Relaxed structures from a DFT study of interstitial W in GaAs (F-43m)

They can include metastable forms, forms that only their symmetry keeps from distorting, and reference structures, such as a clean host or a free molecule. Many lattices were held, and may come from another functional. Learned potentials proposed many of the starting structures, and made any amorphous part.

A supercell with the defect (108 As, 108 Ga and 1 W atoms), relaxed in r2SCAN:
217
Lattice="0 0 -17.0037 17.0042 0 0 0 -17.0043 0" pbc="T T T"
Ga 2.841 -8.489 -16.997
Ga 5.655 -5.675 -16.997
Ga 14.182 -2.828 -16.994
Ga 16.998 -0.012 -16.993
Ga 16.938 -5.732 -16.941
Ga 2.897 -2.768 -16.941
As 1.412 -15.585 -15.588
As 7.088 -15.584 -15.587
As 12.751 -15.585 -15.587
As 4.251 -12.755 -15.587
As 9.919 -12.753 -15.586
As 15.587 -12.751 -15.586
As 1.422 -9.92 -15.59
As 7.086 -9.921 -15.587
As 12.75 -9.922 -15.586
As 4.258 -7.093 -15.58
As 9.921 -7.085 -15.587
As 7.086 -4.256 -15.59
As 1.414 -4.247 -15.566
As 12.751 -4.246 -15.588
As 9.917 -1.417 -15.587
As 15.578 -1.408 -15.579
As 15.551 -7.121 -15.549
As 4.287 -1.381 -15.549
Ga 2.818 -16.99 -14.155
Ga 14.162 -16.996 -14.162
Ga 0 -14.168 -14.168
Ga 5.668 -14.17 -14.17
Ga 11.335 -14.169 -14.169
Ga 2.835 -11.338 -14.17
Ga 8.503 -11.337 -14.169
Ga 14.171 -11.337 -14.169
Ga 0.016 -8.516 -14.155
Ga 5.675 -8.509 -14.163
Ga 11.336 -8.502 -14.17
Ga 2.841 -5.675 -14.183
Ga 8.504 -5.669 -14.17
Ga 14.156 -5.652 -14.155
Ga 5.682 -2.85 -14.155
Ga 11.333 -2.834 -14.168
Ga 16.995 -2.825 -14.181
Ga 8.503 0 -14.17
As 9.919 -15.587 -12.753
As 15.587 -15.585 -12.751
As 1.417 -12.753 -12.752
As 7.085 -12.753 -12.753
As 12.753 -12.753 -12.753
As 4.25 -9.921 -12.751
As 9.919 -9.919 -12.753
As 1.422 -7.082 -12.752
As 7.086 -7.084 -12.752
As 4.248 -4.256 -12.752
As 9.919 -4.251 -12.752
As 15.589 -4.245 -12.751
As 1.411 -1.419 -12.751
As 12.751 -1.417 -12.751
As 4.251 -15.584 -12.75
As 15.587 -9.922 -12.75
As 12.75 -7.085 -12.75
As 7.088 -1.417 -12.75
Ga 2.834 -14.168 -11.333
Ga 8.502 -14.17 -11.336
Ga 14.17 -14.17 -11.334
Ga 0.001 -11.339 -11.333
Ga 5.669 -11.337 -11.335
Ga 11.336 -11.336 -11.336
Ga 2.835 -8.502 -11.334
Ga 8.502 -8.503 -11.336
Ga 14.171 -8.502 -11.335
Ga 0 -5.667 -11.337
Ga 5.668 -5.669 -11.334
Ga 11.334 -5.668 -11.334
Ga 2.833 -2.834 -11.337
Ga 8.505 -2.835 -11.333
Ga 14.169 -2.833 -11.333
Ga -0.001 0.001 -11.333
Ga 5.668 0 -11.335
Ga 11.336 0.001 -11.335
As 1.417 -15.586 -9.919
As 7.085 -15.587 -9.919
As 12.753 -15.587 -9.918
As 4.252 -12.753 -9.919
As 9.919 -12.753 -9.919
As 15.586 -12.753 -9.919
As 1.417 -9.92 -9.919
As 7.085 -9.919 -9.919
As 12.753 -9.919 -9.919
As 4.251 -7.085 -9.917
As 9.919 -7.086 -9.919
As 15.587 -7.085 -9.921
As 1.417 -4.251 -9.919
As 7.086 -4.251 -9.92
As 12.752 -4.251 -9.919
As 4.251 -1.417 -9.921
As 9.919 -1.416 -9.919
As 15.587 -1.417 -9.917
Ga 0.001 -14.168 -8.503
Ga 5.669 -14.169 -8.503
Ga 11.337 -14.171 -8.502
Ga 2.834 -11.338 -8.504
Ga 8.502 -11.337 -8.502
Ga 14.17 -11.338 -8.503
Ga 0 -8.504 -8.504
Ga 5.668 -8.502 -8.503
Ga 11.335 -8.503 -8.503
Ga 2.834 -5.668 -8.501
Ga 8.504 -5.668 -8.504
Ga 14.17 -5.669 -8.505
Ga 0.001 -2.835 -8.499
Ga 5.67 -2.834 -8.505
Ga 11.335 -2.835 -8.504
Ga 2.835 0 -8.505
Ga 8.504 0.001 -8.503
Ga 14.171 -0.001 -8.501
As 4.251 -15.585 -7.088
As 9.92 -15.587 -7.085
As 15.588 -15.585 -7.087
As 1.417 -12.753 -7.086
As 7.085 -12.753 -7.085
As 12.753 -12.754 -7.085
As 4.252 -9.922 -7.088
As 9.919 -9.92 -7.086
As 15.587 -9.922 -7.088
As 1.412 -7.084 -7.087
As 7.088 -7.085 -7.088
As 12.751 -7.085 -7.088
As 9.919 -4.251 -7.087
As 15.59 -4.257 -7.086
As 4.25 -4.246 -7.088
As 1.423 -1.42 -7.086
As 7.088 -1.417 -7.088
As 12.751 -1.417 -7.087
Ga 0.018 -16.991 -5.681
Ga 5.677 -16.996 -5.677
Ga 2.836 -14.168 -5.668
Ga 8.504 -14.17 -5.668
Ga 14.171 -14.171 -5.667
Ga -0.001 -11.34 -5.669
Ga 5.669 -11.337 -5.668
Ga 11.335 -11.338 -5.668
Ga 2.818 -8.516 -5.681
Ga 8.503 -8.503 -5.668
Ga 14.161 -8.511 -5.677
Ga 5.683 -5.652 -5.682
Ga 11.334 -5.669 -5.668
Ga 16.997 -5.679 -5.657
Ga 14.157 -2.852 -5.681
Ga 2.845 -2.828 -5.656
Ga 8.506 -2.833 -5.669
Ga 11.337 0 -5.667
As 7.087 -15.585 -4.251
As 12.751 -15.585 -4.25
As 4.252 -12.751 -4.251
As 9.919 -12.753 -4.252
As 15.587 -12.756 -4.251
As 7.088 -9.922 -4.251
As 12.751 -9.922 -4.251
As 4.288 -7.121 -4.287
As 9.917 -7.086 -4.251
As 15.578 -7.094 -4.261
As 1.415 -4.25 -4.275
As 4.26 -1.408 -4.26
As 9.922 -1.417 -4.251
As 15.551 -1.381 -4.286
As 1.423 -15.586 -4.248
As 1.411 -9.921 -4.25
As 12.752 -4.257 -4.248
As 7.087 -4.245 -4.25
Ga 2.898 -5.731 -2.9
Ga 16.942 -2.771 -2.897
Ga 14.157 -16.991 -2.816
Ga 0.001 -14.173 -2.833
Ga 5.67 -14.168 -2.834
Ga 11.334 -14.168 -2.833
Ga 2.834 -11.335 -2.834
Ga 8.505 -11.339 -2.833
Ga 14.169 -11.34 -2.835
Ga 5.683 -8.517 -2.818
Ga 11.334 -8.504 -2.834
Ga 16.994 -8.492 -2.844
Ga 8.501 -5.668 -2.834
Ga 14.182 -5.68 -2.841
Ga 5.658 -2.824 -2.844
Ga 11.339 -2.835 -2.833
Ga 2.846 -0.012 -2.841
Ga 8.506 0.001 -2.835
As 4.25 -15.585 -1.422
As 9.919 -15.586 -1.417
As 15.59 -15.586 -1.411
As 1.417 -12.753 -1.417
As 7.086 -12.753 -1.417
As 12.752 -12.753 -1.417
As 4.248 -9.92 -1.412
As 9.919 -9.92 -1.417
As 15.588 -9.921 -1.423
As 1.413 -7.107 -1.421
As 7.086 -7.082 -1.412
As 12.751 -7.084 -1.422
As 9.919 -4.251 -1.417
As 15.564 -4.251 -1.419
W 1.414 -4.249 -1.42
As 4.272 -4.246 -1.42
As 1.417 -1.394 -1.418
As 7.087 -1.418 -1.423
As 12.752 -1.42 -1.411
Ga 5.682 -16.991 -0.016
Ga 2.834 -14.172 0
Ga 8.504 -14.168 0
Ga 14.17 -14.168 0.001
Ga 0 -11.335 0
Ga 5.668 -11.338 0.001
Ga 11.334 -11.338 0
Ga 8.504 -8.502 0.001
Ga 14.157 -8.516 -0.016
Ga 11.338 -5.668 0
Ga 8.501 -2.834 -0.001
Ga 11.334 0 0.001
